Relaxed surfaces of Ni5AuB4 (C2/m)

Miller indices refer to the conventional cell with roughly a = 9.6 Å, b = 2.9 Å, c = 14.3 Å, beta = 112.0°. A slab's termination, or an adsorbate's site, needn't be the most stable one. Unless it was free, the lattice is the bulk crystal's, which may come from another functional.

A (001) slab (2 Au, 8 B and 10 Ni atoms), relaxed in r2SCAN with the first 9 atoms held:
20
Lattice="2.9103 0 0 -1.4551 4.7913 0 0 0 25.5898" pbc="T T F"
Au 1.455 0.882 5.876
Au 1.455 3.452 6.334
Ni 0 1.841 8.043
Ni 0 4.401 8.356
B 1.455 3.106 8.876
B 1.455 1.354 9.435
Ni 1.455 4.772 10.314
Ni 0 2.64 10.433
B 1.455 1.231 11.234
B 0 4.286 11.769
Ni 1.455 2.874 12.547
Ni 0 0.738 12.737
B 0 4.114 13.542
B 0 2.373 14.066
Ni 1.455 0.982 14.807
Ni 1.455 3.622 15.01
B 0 2.299 15.881
B 0 0.526 16.516
Ni 0 4.073 16.963
Ni 1.455 1.851 17.127

A (001) slab with H added as an adsorbate (6 Au, 24 B, 1 H and 30 Ni atoms), relaxed in r2SCAN with the first 27 atoms held:
61
Lattice="-4.3654 4.7913 0 -4.3654 -4.7913 0 0 0 25.5898" pbc="T T F"
Au -7.276 0.882 5.876
Au -4.365 0.882 5.876
Au -1.455 0.882 5.876
Au -5.821 -1.339 6.334
Au -2.91 -1.339 6.334
Au -4.365 3.452 6.334
Ni -4.365 -2.951 8.043
Ni -5.821 1.841 8.043
Ni -2.91 1.841 8.043
Ni -7.276 -0.391 8.356
Ni -4.365 -0.391 8.356
Ni -1.455 -0.391 8.356
B -5.821 -1.685 8.876
B -2.91 -1.685 8.876
B -4.365 3.106 8.876
B -7.276 1.354 9.435
B -4.365 1.354 9.435
B -1.455 1.354 9.435
Ni -5.821 -0.019 10.314
Ni -2.91 -0.019 10.314
Ni -4.365 4.772 10.314
Ni -4.365 -2.152 10.433
Ni -5.821 2.64 10.433
Ni -2.91 2.64 10.433
B -7.276 1.231 11.234
B -4.365 1.231 11.234
B -1.455 1.231 11.234
B -7.272 -0.504 11.76
B -4.365 -0.502 11.773
B -1.459 -0.504 11.76
Ni -4.365 2.874 12.533
Ni -5.816 -1.914 12.552
Ni -2.915 -1.914 12.552
Ni -4.365 -4.048 12.736
Ni -5.821 0.738 12.746
Ni -2.91 0.738 12.746
B -7.269 -0.675 13.529
B -1.462 -0.675 13.529
B -4.365 -0.667 13.558
B -4.365 -2.398 14.071
B -5.817 2.37 14.058
B -2.914 2.37 14.058
Ni -7.288 0.983 14.811
Ni -4.365 0.984 14.835
Ni -1.443 0.983 14.811
Ni -4.365 3.631 14.932
Ni -5.854 -1.167 15.038
Ni -2.876 -1.167 15.038
B -4.365 -2.444 15.885
B -5.82 2.273 15.868
B -2.91 2.273 15.868
B -4.365 -4.209 16.422
B -5.851 0.509 16.535
B -2.88 0.509 16.535
Ni -7.379 -0.74 16.984
Ni -4.365 -0.689 16.958
Ni -1.352 -0.74 16.984
Ni -5.817 -2.941 17.124
Ni -2.914 -2.941 17.124
Ni -4.365 1.862 17.161
H -4.365 3.384 17.895

A (001) slab with H added as an adsorbate (6 Au, 24 B, 1 H and 30 Ni atoms), relaxed in r2SCAN with the first 27 atoms held:
61
Lattice="-4.3654 4.7913 0 -4.3654 -4.7913 0 0 0 25.5898" pbc="T T F"
Au -7.276 0.882 5.876
Au -4.365 0.882 5.876
Au -1.455 0.882 5.876
Au -5.821 -1.339 6.334
Au -2.91 -1.339 6.334
Au -4.365 3.452 6.334
Ni -4.365 -2.951 8.043
Ni -5.821 1.841 8.043
Ni -2.91 1.841 8.043
Ni -7.276 -0.391 8.356
Ni -4.365 -0.391 8.356
Ni -1.455 -0.391 8.356
B -5.821 -1.685 8.876
B -2.91 -1.685 8.876
B -4.365 3.106 8.876
B -7.276 1.354 9.435
B -4.365 1.354 9.435
B -1.455 1.354 9.435
Ni -5.821 -0.019 10.314
Ni -2.91 -0.019 10.314
Ni -4.365 4.772 10.314
Ni -4.365 -2.152 10.433
Ni -5.821 2.64 10.433
Ni -2.91 2.64 10.433
B -7.276 1.231 11.234
B -4.365 1.231 11.234
B -1.455 1.231 11.234
B -7.278 -0.503 11.767
B -4.365 -0.502 11.759
B -1.453 -0.503 11.767
Ni -5.826 -1.916 12.538
Ni -2.904 -1.916 12.538
Ni -4.365 2.874 12.546
Ni -5.82 0.74 12.747
Ni -2.911 0.74 12.747
Ni -4.365 -4.057 12.751
B -7.279 -0.682 13.541
B -4.365 -0.664 13.53
B -1.452 -0.682 13.541
B -4.365 -2.413 14.006
B -5.819 2.371 14.078
B -2.911 2.371 14.078
Ni -7.262 0.976 14.838
Ni -4.365 0.98 14.836
Ni -1.468 0.976 14.838
Ni -5.814 -1.167 14.985
Ni -2.917 -1.167 14.985
Ni -4.365 3.602 15.018
B -4.365 -2.513 15.759
B -5.85 2.304 15.914
B -2.881 2.304 15.914
B -4.365 -4.323 16.449
B -5.839 0.559 16.543
B -2.892 0.559 16.543
Ni -7.265 -0.717 16.96
Ni -4.365 -0.732 16.972
Ni -1.466 -0.717 16.96
Ni -5.695 -2.918 17.15
Ni -3.036 -2.918 17.15
Ni -4.365 1.862 17.137
H -4.365 -2.085 18.029

A (001) slab with S added as an adsorbate (6 Au, 24 B, 30 Ni and 1 S atoms), relaxed in r2SCAN with the first 27 atoms held:
61
Lattice="-4.3654 4.7913 0 -4.3654 -4.7913 0 0 0 25.5898" pbc="T T F"
Au -7.276 0.882 5.876
Au -4.365 0.882 5.876
Au -1.455 0.882 5.876
Au -5.821 -1.339 6.334
Au -2.91 -1.339 6.334
Au -4.365 3.452 6.334
Ni -4.365 -2.951 8.043
Ni -5.821 1.841 8.043
Ni -2.91 1.841 8.043
Ni -7.276 -0.391 8.356
Ni -4.365 -0.391 8.356
Ni -1.455 -0.391 8.356
B -5.821 -1.685 8.876
B -2.91 -1.685 8.876
B -4.365 3.106 8.876
B -7.276 1.354 9.435
B -4.365 1.354 9.435
B -1.455 1.354 9.435
Ni -5.821 -0.019 10.314
Ni -2.91 -0.019 10.314
Ni -4.365 4.772 10.314
Ni -4.365 -2.152 10.433
Ni -5.821 2.64 10.433
Ni -2.91 2.64 10.433
B -7.276 1.231 11.234
B -4.365 1.231 11.234
B -1.455 1.231 11.234
B -7.276 -0.504 11.773
B -4.368 -0.502 11.76
B -1.452 -0.502 11.76
Ni -2.91 -1.917 12.536
Ni -5.818 -1.918 12.552
Ni -4.368 2.873 12.552
Ni -2.91 0.744 12.733
Ni -4.361 -4.055 12.752
Ni -5.825 0.736 12.752
B -7.276 -0.68 13.545
B -4.361 -0.675 13.528
B -1.46 -0.675 13.528
B -4.356 -2.419 14.049
B -5.83 2.373 14.049
B -2.91 2.393 14.079
Ni -4.346 0.976 14.811
Ni -1.475 0.976 14.811
Ni -7.276 0.971 14.873
Ni -5.783 -1.163 15.006
Ni -2.91 -1.158 14.976
Ni -4.403 3.628 15.006
B -4.399 -2.549 15.841
B -5.787 2.242 15.841
B -2.91 2.3 15.898
B -2.91 0.515 16.426
B -4.361 -4.298 16.489
B -5.825 0.493 16.489
Ni -7.276 -0.757 16.949
Ni -4.387 -0.79 17.001
Ni -1.433 -0.79 17.001
Ni -5.819 -3.017 17.15
Ni -4.367 1.774 17.15
Ni -2.91 -2.918 17.178
S -2.91 -1.218 18.556

A (001) slab with S added as an adsorbate (6 Au, 24 B, 30 Ni and 1 S atoms), relaxed in r2SCAN with the first 27 atoms held:
61
Lattice="-4.3654 4.7913 0 -4.3654 -4.7913 0 0 0 25.5898" pbc="T T F"
Au -7.276 0.882 5.876
Au -4.365 0.882 5.876
Au -1.455 0.882 5.876
Au -5.821 -1.339 6.334
Au -2.91 -1.339 6.334
Au -4.365 3.452 6.334
Ni -4.365 -2.951 8.043
Ni -5.821 1.841 8.043
Ni -2.91 1.841 8.043
Ni -7.276 -0.391 8.356
Ni -4.365 -0.391 8.356
Ni -1.455 -0.391 8.356
B -5.821 -1.685 8.876
B -2.91 -1.685 8.876
B -4.365 3.106 8.876
B -7.276 1.354 9.435
B -4.365 1.354 9.435
B -1.455 1.354 9.435
Ni -5.821 -0.019 10.314
Ni -2.91 -0.019 10.314
Ni -4.365 4.772 10.314
Ni -4.365 -2.152 10.433
Ni -5.821 2.64 10.433
Ni -2.91 2.64 10.433
B -7.276 1.231 11.234
B -4.365 1.231 11.234
B -1.455 1.231 11.234
B -7.278 -0.504 11.762
B -4.365 -0.505 11.766
B -1.453 -0.504 11.762
Ni -5.819 -1.917 12.546
Ni -2.911 -1.917 12.546
Ni -4.365 2.872 12.551
Ni -5.823 0.739 12.737
Ni -2.907 0.739 12.737
Ni -4.365 -4.051 12.752
B -7.277 -0.681 13.532
B -4.365 -0.671 13.542
B -1.454 -0.681 13.532
B -4.365 -2.396 14.059
B -5.819 2.373 14.07
B -2.912 2.373 14.07
Ni -7.26 0.979 14.816
Ni -4.365 0.985 14.809
Ni -1.471 0.979 14.816
Ni -5.848 -1.161 15.004
Ni -2.883 -1.161 15.004
Ni -4.365 3.618 14.993
B -4.365 -2.528 15.849
B -5.864 2.262 15.907
B -2.867 2.262 15.907
B -4.365 -4.317 16.345
B -5.805 0.5 16.467
B -2.925 0.5 16.467
Ni -4.365 -0.772 16.919
Ni -7.24 -0.787 17.014
Ni -1.491 -0.787 17.014
Ni -4.365 1.812 17.135
Ni -5.788 -3.083 17.202
Ni -2.943 -3.083 17.202
S -4.365 -4.604 18.39
